Relaxed structures from a DFT study of these cases:
- a regular As-As bond near the interface of Al2O3 on As-terminated In0.5Ga0.5As(001)
- a regular As-As bond with added H near the interface of Al2O3 on As-terminated In0.5Ga0.5As(001)

They can include metastable forms and reference structures, such as a clean host or a free molecule. Learned potentials proposed many of the starting structures, and made any amorphous part.

A periodic cell (Al58As56Ga24H4In24O81, charge +1, net moment 1 μB), relaxed in r2SCAN:
247
Lattice="11.849 0 0 0 11.7451 0 -0.5169 -0.4714 31.2563" pbc="T T T"
As 0.914 0.714 0.224
As 4.13 4.698 0.216
As 7.955 2.064 0.265
As 8.109 7.729 0.261
As 10.633 4.806 0.408
H 5.24 5.716 0.429
As 0.655 6.475 0.518
As 3.458 9.329 0.636
As 9.593 9.685 0.652
In 11.791 2.729 1.571
In 5.781 8.704 1.562
Ga 2.633 11.441 1.605
In 5.71 2.912 1.693
Ga 8.516 -0.016 1.762
Ga 2.612 5.69 1.918
Ga 8.991 5.914 1.86
In 11.676 8.586 1.896
As 4.09 1.275 3.011
As 10.077 1.362 3.122
As 7.375 4.392 3.114
As 4.173 7.171 3.189
As 7.243 10.148 3.22
As 1.406 4.084 3.305
As 1.382 10.108 3.306
As 10.121 7.255 3.517
Ga 8.676 2.806 4.577
In 5.638 11.638 4.641
Ga 2.838 2.69 4.676
In 5.703 5.69 4.69
Ga 2.792 8.616 4.676
In 11.576 11.588 4.673
In 11.704 5.614 4.777
Ga 8.639 8.717 4.77
As 1.415 1.257 6.128
As 7.308 1.333 6.076
As 4.104 10.13 6.146
As 4.161 4.169 6.16
As 10.009 4.198 6.162
As 1.44 7.156 6.164
As 7.279 7.189 6.164
As 10.028 10.145 6.203
In 5.755 2.74 7.644
In 11.664 2.738 7.583
Ga 2.785 5.669 7.582
Ga 8.661 5.713 7.607
In 11.652 8.62 7.614
In 5.7 8.668 7.619
Ga 2.742 11.556 7.636
Ga 8.652 11.622 7.585
As 10.049 1.287 9.049
As 1.399 4.234 9.043
As 4.128 7.137 9.046
As 4.13 1.28 9.105
As 7.32 4.246 9.108
As 10.028 7.168 9.091
As 1.388 10.085 9.111
As 7.306 10.147 9.061
Ga 2.763 2.794 10.515
Ga 8.72 2.757 10.506
In 11.62 5.652 10.522
Ga 2.772 8.57 10.514
Ga 8.646 8.67 10.527
In 11.613 11.565 10.546
In 5.69 5.705 10.564
In 5.738 11.57 10.585
As 1.362 1.358 11.949
As 7.368 1.333 12.015
As 10.067 4.156 12.024
As 1.391 7.099 11.973
As 7.283 7.191 12.009
As 4.165 10.009 11.974
As 9.994 10.128 12.028
As 4.108 4.231 12.061
Ga 2.768 -0.176 13.24
Ga 8.645 5.653 13.366
In 11.613 8.573 13.361
Ga 8.699 -0.092 13.537
In 5.801 2.811 13.49
Ga 2.691 5.662 13.523
In -0.18 2.741 13.573
In 5.732 8.616 13.588
As 1.305 10.219 14.643
As 4.202 1.16 14.706
As 10.055 7.026 14.786
As 7.318 4.352 15.009
As 3.984 7.175 15.002
As 7.39 10.146 15.01
As 1.403 4.154 15.135
As 10.101 1.321 15.151
Ga 2.672 8.936 16.176
Ga 2.915 2.465 16.293
Ga 8.925 8.601 16.273
In 5.583 11.476 16.425
Ga 8.668 2.897 16.492
In 5.536 5.672 16.507
In 11.538 5.685 16.474
In -0.177 11.364 16.483
As 0.727 7.904 17.449
As 6.965 7.68 17.456
As 2.047 0.504 17.749
As 4.573 3.513 17.724
H 8.401 0.305 17.765
As 7.287 1.336 17.803
As 10.652 9.387 17.914
As 3.687 10.366 17.909
As 9.967 4.5 18.255
H 1.157 7.682 18.886
Al 3.022 3.995 19.4
O 9.66 -0.221 19.722
O 1.415 4.695 19.735
O 6.866 5.945 19.824
O 0.042 1.972 19.892
Al -0.151 3.769 19.856
Al 6.921 7.906 19.89
Al 8.624 5.754 19.966
Al 1.613 1.061 20.079
O 6.914 9.697 20.094
Al 7.479 1.781 20.233
O 4.59 0.395 20.353
O 8.76 7.531 20.414
Al 10.436 1.083 20.484
O 9.159 2.361 20.523
O 2.776 2.479 20.452
O 3.826 5.202 20.526
Al 8.371 10.695 20.472
O 6.097 2.828 20.719
Al 5.704 10.908 20.742
Al 4.491 2.015 20.768
Al 5.466 5.809 20.875
O 7.208 0.198 21.017
Al 2.135 5.873 21.023
O 5.441 7.588 21.045
O 1.18 -0.088 21.291
O 2.642 7.549 21.398
O 11.176 3.871 21.588
O 8.751 4.996 21.596
O 0.389 6.419 21.589
Al 9.86 8.272 21.663
O -0.29 8.928 21.836
O 9.131 9.896 21.856
Al 9.349 3.359 22.017
Al 4.136 8.37 22.016
O 4.77 10.077 22.05
O 10.542 0.784 22.264
O 6.235 5.184 22.396
Al 1.093 7.883 22.38
Al 0.672 10.433 22.373
O 4.365 2.737 22.476
Al 6.167 3.381 22.464
O 2.002 4.821 22.503
O 7.796 2.603 22.638
Al 0.191 5.023 22.629
Al 2.74 3.317 22.921
Al 7.933 5.936 22.923
O 9.313 7.188 22.991
O 1.966 9.427 23.018
Al 9.741 10.873 23.205
Al 11.43 1.889 23.344
O 1.261 2.486 23.356
Al 4.802 11.019 23.613
O 5.895 0.8 23.717
O 10.109 3.04 23.678
O 4.12 7.747 23.713
O 11.417 10.747 23.808
O 8.491 0.062 24.002
Al 7.487 1.515 24.004
O 1.242 7.338 24.082
O 3.55 0.554 24.15
O 7.105 7.114 24.207
O 6.102 3.194 24.304
O -0.391 5.2 24.32
O 8.312 4.887 24.39
O 6.155 10.075 24.395
Al 4.659 1.965 24.477
O 9.072 9.475 24.511
Al 8.827 7.752 24.622
Al 2.597 8.599 24.567
O 3.259 3.341 24.681
Al 5.415 7.219 24.784
Al 9.964 4.332 24.914
O 3.783 9.995 24.859
O -0.032 1.402 25.014
Al 7.746 10.492 24.98
Al 6.689 4.642 25.131
Al 1.505 2.387 25.27
O 5.139 5.519 25.289
Al 0.818 6.136 25.321
Al -0.136 -0.289 25.4
Al 3.031 -0.281 25.697
O 7.899 1.684 25.805
Al 3.633 4.662 25.865
O 2.47 5.913 25.943
O 1.363 10.75 25.925
O 9.585 6.99 25.953
Al 5.348 9.876 26.012
O 2.47 1.313 26.317
O 4.962 1.982 26.285
O 0.969 3.681 26.282
O 5.35 8.117 26.318
O 2.253 8.45 26.323
O 10.315 0.045 26.484
O 9.862 3.475 26.454
Al 9.534 1.681 26.604
O 7.144 10.272 26.612
Al 6.574 2.332 26.799
O 6.825 4.096 26.771
O 0.301 6.738 26.906
O 4.432 11.128 26.896
Al 10.584 7.57 27.259
O 11.155 9.268 27.265
Al 1.149 9.566 27.343
O 3.531 3.871 27.481
Al 2.147 6.993 27.488
Al 3.512 2.051 27.572
Al 1.108 3.667 28.015
Al 10.642 10.839 28.002
Al 5.218 7.63 28.051
O 3.847 6.532 28.243
Al 9.702 3.715 28.319
Al 7.718 10.019 28.278
O 9.393 1.937 28.374
Al 6.767 4.859 28.366
O 6.603 6.595 28.424
O 8.441 8.463 28.364
O 0.488 11.146 28.365
O 6.918 2.028 28.46
O 1.871 2.145 28.649
O 11.359 4.112 28.71
O 1.688 5.314 28.713
O 1.781 8.457 28.663
O 9.071 11.119 28.743
Al 4.767 11.225 28.667
O 8.476 4.923 28.768
O 10.357 6.764 28.847
O 4.713 9.166 28.788
O 4.475 1.346 28.922
Al 3.63 4.908 29.006
O 6.565 11.17 29.027
Al 8.456 6.864 29.109
Al 8.016 0.805 29.233
O 5.442 4.11 29.241
O 2.99 11.047 29.2
Al 1.564 0.464 29.367
Al -0.08 5.741 29.373
Al 3.068 9.281 29.593
Al 5.684 2.367 29.733
H 9.509 9.422 30.482

A periodic cell (Al58As56Ga24H4In24O81, charge +2), relaxed in r2SCAN:
247
Lattice="11.849 0 0 0 11.7451 0 -0.5169 -0.4714 31.2563" pbc="T T T"
As 7.959 2.066 0.25
As 4.129 4.701 0.202
As 8.169 7.731 0.247
As 0.931 0.691 0.254
As 10.624 4.81 0.392
H 5.223 5.735 0.42
As 0.639 6.479 0.455
As 9.628 9.706 0.64
As 3.593 9.469 0.735
In 5.952 8.78 1.5
In 11.792 2.743 1.577
In 5.718 2.938 1.645
Ga 8.536 0.012 1.746
Ga 2.627 11.538 1.742
Ga 2.567 5.685 1.852
Ga 9.014 5.923 1.874
In 11.699 8.589 1.871
As 4.12 1.341 3.045
As 4.084 7.283 3.044
As 10.062 1.412 3.12
As 7.36 4.431 3.082
As 7.282 10.201 3.246
As 1.399 4.115 3.297
As 1.342 10.138 3.33
As 10.137 7.289 3.512
Ga 8.655 2.855 4.588
In 5.704 5.793 4.616
Ga 2.834 2.751 4.691
Ga 2.772 8.654 4.686
In 5.639 11.664 4.663
In 11.55 11.652 4.689
In 11.703 5.644 4.781
Ga 8.67 8.759 4.781
As 1.415 1.306 6.125
As 7.301 1.375 6.076
As 4.163 4.273 6.114
As 7.265 7.244 6.136
As 4.094 10.158 6.142
As 9.999 4.236 6.155
As 1.433 7.188 6.167
As 10.028 10.194 6.22
Ga 8.64 -0.081 7.609
In 5.75 2.811 7.628
In 11.655 2.777 7.595
Ga 2.784 5.719 7.603
Ga 8.647 5.753 7.604
In 5.692 8.704 7.637
In 11.651 8.663 7.628
Ga 2.734 11.597 7.643
As 1.389 4.277 9.039
As 4.124 1.338 9.079
As 10.041 1.329 9.054
As 7.309 4.301 9.096
As 4.119 7.18 9.061
As 10.011 7.207 9.076
As 1.386 10.125 9.111
As 7.294 10.186 9.068
Ga 2.755 2.829 10.522
Ga 8.71 2.813 10.51
In 11.607 5.696 10.532
Ga 2.754 8.612 10.543
Ga 8.632 8.699 10.545
In 5.725 -0.122 10.596
In 11.605 -0.15 10.558
In 5.68 5.742 10.59
As 1.355 1.391 11.946
As 7.359 1.395 12
As 10.06 4.196 12.026
As 1.359 7.144 11.984
As 7.275 7.221 12.022
As 4.164 10.042 11.977
As 9.989 10.155 12.02
As 4.091 4.259 12.059
Ga 2.758 -0.147 13.248
Ga 8.635 5.679 13.394
In 11.57 8.596 13.411
Ga 8.685 -0.046 13.515
In 5.784 2.844 13.524
Ga 2.672 5.69 13.529
In -0.188 2.767 13.584
In 5.716 8.641 13.624
As 1.3 10.237 14.641
As 4.202 1.164 14.714
As 10.005 7.055 14.837
As 7.313 4.377 15.033
As 3.982 7.154 15.006
As 7.427 10.178 14.962
As 10.097 1.332 15.138
As 1.4 4.173 15.135
Ga 2.674 8.931 16.158
Ga 2.913 2.466 16.309
Ga 8.816 8.592 16.355
In 5.602 11.429 16.416
Ga 8.669 2.902 16.499
In 11.529 5.695 16.479
In -0.193 11.365 16.493
In 5.582 5.732 16.595
As 0.717 7.916 17.44
As 6.695 7.94 17.444
H 8.412 0.301 17.748
As 2.044 0.502 17.746
As 4.574 3.519 17.726
As 7.288 1.322 17.788
As 10.636 9.388 17.923
As 3.691 10.353 17.891
As 9.977 4.48 18.249
H 1.159 7.688 18.872
Al 3.026 3.976 19.411
O 9.647 -0.24 19.718
O 1.417 4.673 19.743
O 6.866 5.927 19.814
O 0.043 1.946 19.899
Al -0.146 3.743 19.855
Al 6.912 7.887 19.86
Al 8.621 5.74 19.952
Al 1.617 1.04 20.085
O 6.918 9.674 20.137
Al 7.483 1.759 20.217
O 4.589 0.368 20.347
O 8.771 7.51 20.393
Al 10.433 1.058 20.479
O 9.161 2.34 20.517
O 2.776 2.465 20.489
O 3.829 5.177 20.541
Al 8.367 10.675 20.485
O 6.104 2.808 20.712
Al 4.502 1.99 20.759
Al 5.705 10.885 20.751
Al 5.473 5.789 20.873
O 7.206 0.188 21.02
Al 2.138 5.85 21.034
O 5.443 7.561 21.058
O 1.192 -0.115 21.294
O 2.642 7.524 21.418
O 11.177 3.846 21.587
O 8.753 4.974 21.583
O 0.392 6.394 21.603
Al 9.864 8.247 21.648
O -0.285 8.901 21.841
O 9.142 9.872 21.859
Al 9.35 3.339 22.005
Al 4.143 8.34 22.022
O 4.761 10.055 22.056
O 10.543 0.749 22.26
O 6.242 5.159 22.398
Al 1.092 7.855 22.399
Al 0.679 10.404 22.371
O 4.382 2.694 22.482
Al 6.175 3.357 22.458
O 2.001 4.785 22.508
O 7.8 2.582 22.637
Al 0.193 4.993 22.629
Al 2.74 3.268 22.881
Al 7.936 5.913 22.908
O 9.31 7.166 22.98
O 1.96 9.4 23.042
Al 9.753 10.849 23.2
Al 11.43 1.857 23.335
O 1.265 2.441 23.347
Al 4.801 10.987 23.614
O 5.903 0.764 23.724
O 10.111 3.009 23.669
O 4.12 7.726 23.728
O 11.426 10.726 23.811
O 8.498 0.029 23.999
Al 7.497 1.482 23.988
O 1.24 7.309 24.109
O 3.553 0.521 24.154
O 7.11 7.082 24.218
O 6.105 3.168 24.306
O -0.386 5.166 24.324
O 8.319 4.864 24.379
O 6.153 10.036 24.397
Al 4.663 1.938 24.457
O 9.076 9.446 24.523
Al 8.831 7.724 24.611
Al 2.598 8.569 24.578
O 3.255 3.307 24.666
Al 5.421 7.2 24.789
Al 9.964 4.301 24.897
O 3.783 9.968 24.875
O -0.039 1.387 25.019
Al 7.745 10.462 24.971
Al 6.693 4.628 25.112
Al 1.514 2.365 25.253
O 5.14 5.497 25.289
Al 0.824 6.086 25.334
Al -0.126 -0.309 25.395
Al 3.029 -0.308 25.699
O 7.92 1.662 25.79
Al 3.637 4.627 25.843
O 9.598 6.966 25.945
O 1.363 10.725 25.949
O 2.483 5.886 25.953
Al 5.345 9.856 26.013
O 2.465 1.288 26.314
O 4.967 1.939 26.275
O 0.984 3.659 26.277
O 5.358 8.097 26.332
O 2.256 8.423 26.346
O 9.873 3.453 26.442
O 10.333 0.016 26.492
Al 9.555 1.655 26.582
O 7.138 10.277 26.611
Al 6.584 2.307 26.762
O 6.83 4.073 26.756
O 0.312 6.687 26.941
O 4.412 11.083 26.926
Al 10.596 7.547 27.24
O 11.17 9.237 27.28
Al 1.158 9.535 27.36
O 3.546 3.835 27.467
Al 2.173 6.96 27.486
Al 3.527 2.016 27.551
Al 1.117 3.625 28.009
Al 10.653 10.813 28.003
Al 5.235 7.599 28.055
Al 9.711 3.693 28.289
O 3.862 6.504 28.253
Al 7.716 10.01 28.269
O 9.402 1.916 28.36
O 6.921 1.997 28.429
Al 6.775 4.82 28.352
O 6.614 6.558 28.43
O 8.419 8.45 28.362
O 0.498 11.106 28.403
O 1.877 2.107 28.656
O 11.365 4.093 28.695
O 1.711 5.27 28.707
O 1.793 8.414 28.694
O 9.078 11.099 28.744
Al 4.771 11.194 28.686
O 8.483 4.893 28.758
O 10.344 6.749 28.826
O 4.723 9.114 28.835
O 4.47 1.312 28.922
Al 3.641 4.87 28.983
O 6.567 11.147 29.043
Al 8.454 6.838 29.066
Al 8.034 0.796 29.206
O 5.449 4.076 29.237
Al -0.06 5.742 29.286
O 3.007 10.997 29.271
Al 1.583 0.432 29.381
Al 3.082 9.224 29.611
Al 5.694 2.331 29.698
H 9.521 9.44 30.464

A periodic cell (Al58As56Ga24H4In24O81, charge +1, net moment 1 μB), relaxed in r2SCAN:
247
Lattice="11.849 0 0 0 11.7451 0 -0.5169 -0.4714 31.2563" pbc="T T T"
As 0.916 0.723 0.226
As 4.139 4.71 0.222
As 7.953 2.063 0.257
As 8.115 7.741 0.26
As 10.65 4.84 0.413
H 5.249 5.732 0.415
As 0.673 6.506 0.513
As 3.46 9.347 0.644
As 9.599 9.699 0.644
In 11.804 2.753 1.562
In 5.788 8.723 1.557
Ga 2.643 11.465 1.606
In 5.721 2.935 1.696
Ga 8.524 0.001 1.754
Ga 2.622 5.717 1.916
Ga 9.003 5.942 1.864
In 11.689 8.615 1.893
As 4.098 1.303 3.015
As 10.085 1.388 3.112
As 7.387 4.417 3.115
As 4.184 7.195 3.188
As 7.249 10.175 3.211
As 1.414 4.113 3.3
As 1.393 10.136 3.311
As 10.131 7.289 3.52
Ga 8.69 2.833 4.574
In 5.652 11.666 4.638
Ga 2.845 2.727 4.675
In 5.714 5.72 4.689
Ga 2.807 8.643 4.677
In 11.585 11.626 4.668
In 11.717 5.645 4.773
Ga 8.647 8.758 4.766
As 1.416 1.302 6.125
As 7.319 1.366 6.075
As 4.124 10.157 6.145
As 4.164 4.21 6.162
As 10.019 4.233 6.158
As 1.451 7.187 6.165
As 7.281 7.234 6.158
As 10.033 10.189 6.2
Ga 8.664 -0.08 7.593
In 5.762 2.778 7.633
In 11.671 2.784 7.592
Ga 2.792 5.708 7.594
Ga 8.667 5.76 7.587
In 5.715 8.706 7.641
In 11.662 8.664 7.6
Ga 2.753 11.596 7.61
As 4.132 1.315 9.083
As 10.052 1.34 9.063
As 1.406 4.277 9.064
As 7.32 4.303 9.083
As 4.125 7.184 9.068
As 10.033 7.215 9.069
As 1.399 10.139 9.084
As 7.328 10.191 9.083
In 11.642 -0.131 10.53
Ga 2.776 2.813 10.512
Ga 8.709 2.833 10.495
In 11.615 5.719 10.517
Ga 2.759 8.64 10.515
Ga 8.686 8.713 10.538
In 5.734 -0.123 10.577
In 5.696 5.739 10.566
As 1.379 1.387 11.971
As 7.337 1.424 11.99
As 10.061 4.226 12.018
As 1.349 7.2 11.975
As 7.298 7.236 11.994
As 4.164 10.067 11.979
As 10.068 10.169 12.034
As 4.117 4.243 12.052
Ga 2.779 -0.139 13.285
Ga 8.719 -0.013 13.423
Ga 2.667 5.713 13.424
Ga 8.653 5.72 13.378
In -0.18 2.804 13.546
In -0.202 8.659 13.501
In 5.791 2.85 13.556
In 5.745 8.662 13.565
As 4.137 1.228 14.798
As 1.452 10.245 14.82
As 4 7.139 14.894
As 9.957 7.142 14.864
As 7.404 10.285 14.87
As 7.323 4.437 15.038
As 10.062 1.378 15.062
As 1.349 4.317 15.056
Ga 2.832 2.713 16.255
Ga 2.859 8.836 16.278
Ga 8.759 8.778 16.29
In 5.652 -0.206 16.385
In 11.572 11.44 16.444
Ga 8.679 2.945 16.468
In 5.516 5.753 16.519
In 11.5 5.794 16.49
As 0.744 7.977 17.501
As 6.585 7.974 17.511
As 1.694 0.978 17.623
As 4.575 3.574 17.692
H 8.432 0.348 17.75
As 7.318 1.38 17.782
As 10.621 9.462 17.915
As 4.683 9.577 17.871
As 9.999 4.493 18.254
H 1.048 7.7 18.96
Al 3.033 3.964 19.404
O 9.615 -0.234 19.748
O 1.425 4.663 19.749
O 6.89 5.898 19.818
Al -0.144 3.749 19.874
Al 6.93 7.845 19.912
O 0.024 1.956 19.968
Al 8.645 5.708 19.977
Al 1.608 1.056 20.073
Al 7.465 1.752 20.22
O 6.954 9.618 20.184
O 4.511 0.327 20.293
O 8.79 7.487 20.389
Al 10.414 1.058 20.507
O 9.143 2.339 20.53
O 2.786 2.447 20.46
O 3.835 5.155 20.547
Al 8.344 10.674 20.523
Al 5.638 10.816 20.634
O 6.066 2.775 20.717
Al 4.479 1.93 20.793
Al 5.484 5.75 20.869
O 7.13 0.167 20.959
Al 2.146 5.836 21.036
O 5.464 7.518 21.081
O 1.193 -0.154 21.23
O 2.65 7.514 21.401
O 11.164 3.861 21.601
O 8.75 4.963 21.608
O 0.397 6.391 21.589
Al 9.863 8.241 21.656
O -0.287 8.895 21.827
O 9.146 9.868 21.876
Al 9.341 3.329 22.027
Al 4.154 8.317 22.016
O 4.751 10.035 22.024
O 10.545 0.751 22.279
O 6.24 5.128 22.397
Al 1.098 7.855 22.379
Al 0.675 10.403 22.354
O 4.359 2.671 22.493
Al 6.159 3.33 22.466
O 1.997 4.783 22.514
O 7.788 2.559 22.637
Al 0.188 5.005 22.636
Al 2.735 3.276 22.922
Al 7.925 5.901 22.927
O 9.303 7.161 22.984
O 1.957 9.398 23.022
Al 9.751 10.829 23.23
Al 11.423 1.863 23.355
O 1.261 2.437 23.355
Al 4.805 10.973 23.59
O 5.897 0.756 23.726
O 10.1 3.009 23.686
O 4.116 7.712 23.718
O 11.433 10.72 23.808
O 8.488 0.023 24
Al 7.485 1.477 24.008
O 3.548 0.512 24.141
O 1.242 7.303 24.081
O 7.102 7.078 24.21
O 6.099 3.154 24.307
O -0.395 5.171 24.325
O 8.307 4.854 24.391
O 6.153 10.023 24.38
Al 4.655 1.923 24.475
O 9.077 9.442 24.524
Al 8.825 7.718 24.619
Al 2.594 8.567 24.565
O 3.253 3.308 24.683
Al 5.413 7.187 24.787
Al 9.959 4.307 24.919
O 3.783 9.96 24.854
O -0.04 1.381 25.028
Al 7.738 10.454 24.971
Al 6.683 4.607 25.127
Al 1.505 2.359 25.272
O 5.135 5.485 25.286
Al 0.819 6.104 25.324
Al -0.13 -0.315 25.403
Al 3.033 -0.315 25.691
O 7.904 1.655 25.804
Al 3.629 4.63 25.863
O 2.471 5.884 25.945
O 9.587 6.952 25.948
O 1.366 10.722 25.931
Al 5.342 9.843 26.003
O 2.471 1.282 26.311
O 4.959 1.948 26.284
O 0.969 3.656 26.281
O 5.349 8.086 26.321
O 2.248 8.42 26.322
O 10.314 0.012 26.48
O 9.861 3.449 26.456
Al 9.539 1.653 26.602
O 7.134 10.249 26.604
Al 6.573 2.302 26.792
O 6.823 4.067 26.769
O 0.299 6.707 26.908
O 4.43 11.095 26.891
Al 10.583 7.538 27.253
O 11.154 9.236 27.262
Al 1.148 9.536 27.345
O 3.529 3.842 27.48
Al 2.147 6.963 27.49
Al 3.51 2.021 27.569
Al 1.105 3.643 28.015
Al 10.637 10.806 27.998
Al 5.217 7.603 28.055
O 3.847 6.504 28.244
Al 9.7 3.689 28.316
Al 7.71 9.995 28.27
O 9.394 1.91 28.373
Al 6.765 4.829 28.365
O 6.6 6.566 28.431
O 8.432 8.439 28.354
O 0.479 11.115 28.37
O 6.917 1.998 28.452
O 1.868 2.119 28.642
O 11.356 4.087 28.712
O 1.686 5.288 28.714
O 1.781 8.428 28.665
O 9.065 11.092 28.736
Al 4.764 11.197 28.662
O 8.473 4.895 28.77
O 10.35 6.74 28.843
O 4.71 9.139 28.791
O 4.471 1.318 28.92
Al 3.631 4.88 29.004
O 6.561 11.144 29.025
Al 8.451 6.842 29.107
Al 8.017 0.781 29.229
O 5.439 4.079 29.238
O 2.984 11.022 29.189
Al 1.559 0.44 29.362
Al -0.085 5.719 29.373
Al 3.064 9.259 29.593
Al 5.685 2.336 29.725
H 9.514 9.43 30.474

A periodic cell (Al58As56Ga24H4In24O81, charge +1, net moment 1 μB), relaxed in r2SCAN:
247
Lattice="11.849 0 0 0 11.7451 0 -0.5169 -0.4714 31.2563" pbc="T T T"
As 0.928 0.742 0.233
As 7.937 2.064 0.225
As 4.125 4.693 0.189
As 8.148 7.715 0.263
As 10.645 4.843 0.39
H 5.215 5.737 0.377
As 0.662 6.511 0.449
As 9.597 9.704 0.627
As 3.997 9.934 0.644
In 11.796 2.778 1.565
Ga 8.532 0.017 1.739
In 5.743 2.974 1.667
In 5.974 8.627 1.696
Ga 2.621 11.667 1.742
Ga 2.585 5.685 1.855
Ga 9.035 5.94 1.881
In 11.679 8.607 1.865
As 4.151 1.392 3.084
As 10.085 1.407 3.101
As 7.4 4.441 3.105
As 4.12 7.23 3.11
As 1.411 4.131 3.307
As 1.415 10.127 3.266
As 7.321 10.213 3.277
As 10.156 7.305 3.528
Ga 8.701 2.854 4.588
In 11.612 11.649 4.65
In 5.675 -0.06 4.682
Ga 2.861 2.789 4.719
In 5.73 5.78 4.652
Ga 2.818 8.68 4.692
In 11.732 5.667 4.799
Ga 8.705 8.783 4.816
As 1.439 1.318 6.122
As 7.343 1.394 6.092
As 10.033 4.246 6.165
As 4.194 4.279 6.158
As 1.474 7.213 6.17
As 7.295 7.261 6.157
As 4.139 10.171 6.156
As 10.092 10.218 6.221
Ga 8.696 -0.058 7.616
In 5.78 2.817 7.65
In 11.687 2.792 7.61
Ga 2.813 5.742 7.623
Ga 8.676 5.769 7.607
In 11.696 8.683 7.645
Ga 2.769 11.613 7.637
In 5.734 8.723 7.669
As 4.157 1.336 9.09
As 10.076 1.355 9.082
As 1.422 4.293 9.064
As 7.341 4.319 9.108
As 4.147 7.203 9.087
As 10.051 7.222 9.078
As 1.43 10.154 9.117
As 7.353 10.211 9.088
Ga 2.788 2.826 10.533
Ga 8.732 2.841 10.532
In 11.631 5.722 10.549
In 5.765 -0.105 10.608
In 11.663 -0.116 10.569
In 5.712 5.756 10.6
Ga 2.783 8.642 10.562
Ga 8.705 8.727 10.561
As 1.397 1.404 11.992
As 7.377 1.427 12.023
As 1.371 7.187 12.005
As 7.319 7.248 12.012
As 4.195 10.072 11.995
As 10.085 10.175 12.05
As 10.085 4.227 12.052
As 4.13 4.253 12.061
Ga 2.799 -0.14 13.305
Ga 8.666 5.729 13.412
Ga 8.766 -0.007 13.486
Ga 2.676 5.685 13.485
In -0.181 8.665 13.521
In -0.159 2.805 13.609
In 5.8 2.854 13.567
In 5.763 8.657 13.606
As 4.142 1.257 14.79
As 1.437 10.264 14.818
As 4.014 7.126 14.931
As 9.977 7.151 14.882
As 7.422 10.285 14.896
As 10.134 1.349 15.143
As 1.394 4.263 15.142
As 7.325 4.434 15.057
Ga 8.79 8.793 16.323
Ga 2.855 8.866 16.276
In 5.625 -0.195 16.371
Ga 2.784 2.534 16.409
Ga 8.703 2.938 16.464
In 11.53 5.791 16.493
In -0.084 -0.225 16.62
In 5.519 5.728 16.582
As 0.765 7.98 17.503
As 6.589 7.977 17.511
H 8.423 0.329 17.723
As 2.128 0.593 17.786
As 7.319 1.37 17.754
As 4.559 3.518 17.759
As 10.652 9.472 17.934
As 4.676 9.607 17.867
As 9.984 4.502 18.237
H 1.098 7.698 18.955
Al 2.996 3.95 19.436
O 9.586 -0.258 19.734
O 1.392 4.657 19.751
O 6.866 5.885 19.82
Al -0.177 3.732 19.855
Al 6.908 7.832 19.908
O -0.012 1.944 19.963
Al 8.623 5.698 19.963
Al 1.568 1.045 20.084
Al 7.454 1.735 20.181
O 6.925 9.601 20.194
O 4.496 0.346 20.314
O 8.765 7.471 20.395
Al 10.389 1.034 20.488
O 9.124 2.321 20.511
Al 8.314 10.657 20.516
O 3.806 5.154 20.565
Al 5.603 10.809 20.606
O 2.732 2.499 20.667
O 6.088 2.79 20.699
Al 4.491 1.959 20.754
O 7.106 0.159 20.937
Al 5.463 5.735 20.874
Al 2.114 5.834 21.043
O 5.441 7.501 21.087
O 1.147 -0.133 21.286
O 2.617 7.509 21.419
O 11.134 3.851 21.582
O 8.731 4.944 21.592
O 0.37 6.382 21.606
Al 9.842 8.232 21.65
O -0.311 8.883 21.851
O 9.121 9.856 21.874
Al 9.326 3.309 22.003
Al 4.131 8.303 22.011
O 4.716 10.022 22.007
O 10.491 0.718 22.268
O 6.231 5.118 22.404
Al 1.067 7.836 22.41
Al 0.654 10.388 22.37
O 4.41 2.638 22.498
Al 6.172 3.318 22.453
O 1.97 4.747 22.5
O 7.786 2.536 22.635
Al 0.169 4.974 22.623
Al 2.698 3.175 22.705
Al 7.919 5.887 22.908
O 9.285 7.146 22.98
O 1.92 9.378 23.057
Al 9.738 10.84 23.205
Al 11.403 1.822 23.327
O 1.233 2.393 23.297
Al 4.784 10.956 23.568
O 5.884 0.722 23.743
O 10.09 2.976 23.663
O 4.093 7.701 23.721
O 11.411 10.724 23.818
O 8.466 0.001 23.998
Al 7.468 1.457 23.998
O 3.524 0.491 24.11
O 1.225 7.27 24.114
O 7.089 7.046 24.22
O 6.109 3.131 24.309
O 11.433 5.147 24.313
Al 4.626 1.922 24.414
O 8.307 4.839 24.372
O 6.124 9.98 24.359
O 9.057 9.42 24.529
O 3.214 3.278 24.603
Al 8.809 7.699 24.612
Al 2.573 8.54 24.578
Al 5.395 7.169 24.773
Al 9.947 4.271 24.883
O 3.757 9.945 24.856
Al 7.708 10.425 24.944
O -0.049 1.394 25.02
Al 6.676 4.609 25.092
Al 1.522 2.38 25.19
O 5.116 5.464 25.26
Al 0.822 6.02 25.33
Al -0.132 -0.3 25.395
Al 3.01 -0.317 25.665
O 7.9 1.641 25.793
Al 3.606 4.592 25.787
O 2.492 5.886 25.944
O 9.566 6.944 25.952
Al 5.312 9.83 25.98
O 1.346 10.72 25.955
O 4.933 1.941 26.249
O 0.983 3.693 26.215
O 2.443 1.286 26.271
O 5.329 8.07 26.312
O 9.858 3.433 26.434
O 2.234 8.418 26.355
O 10.315 0.004 26.479
Al 9.532 1.639 26.577
O 7.1 10.247 26.586
Al 6.553 2.302 26.736
O 6.817 4.066 26.74
O 0.302 6.657 26.925
O 4.404 11.087 26.88
Al 10.594 7.516 27.223
O 11.148 9.212 27.274
O 3.513 3.828 27.435
Al 1.134 9.531 27.36
Al 3.5 2.01 27.513
Al 2.156 6.944 27.478
Al 1.102 3.634 27.958
Al 5.217 7.585 28.036
Al 10.612 10.788 27.982
Al 7.673 10.003 28.249
Al 9.691 3.682 28.276
Al 6.757 4.806 28.336
O 3.841 6.501 28.26
O 9.377 1.906 28.355
O 6.89 1.994 28.407
O 6.593 6.542 28.419
O 8.37 8.447 28.38
O 0.446 11.095 28.398
O 1.84 2.108 28.602
Al 4.745 11.206 28.637
O 11.35 4.085 28.663
O 1.693 5.262 28.689
O 1.765 8.403 28.708
O 9.039 11.09 28.717
O 8.463 4.879 28.754
O 10.323 6.738 28.817
O 4.698 9.114 28.787
O 4.437 1.313 28.896
Al 3.623 4.855 28.958
O 6.532 11.153 29.012
Al 8.429 6.829 29.06
Al 8.002 0.791 29.185
O 5.42 4.066 29.21
O 2.957 11.004 29.169
Al 1.541 0.444 29.337
Al -0.084 5.723 29.291
Al 3.064 9.247 29.559
Al 5.666 2.323 29.681
H 9.487 9.421 30.448
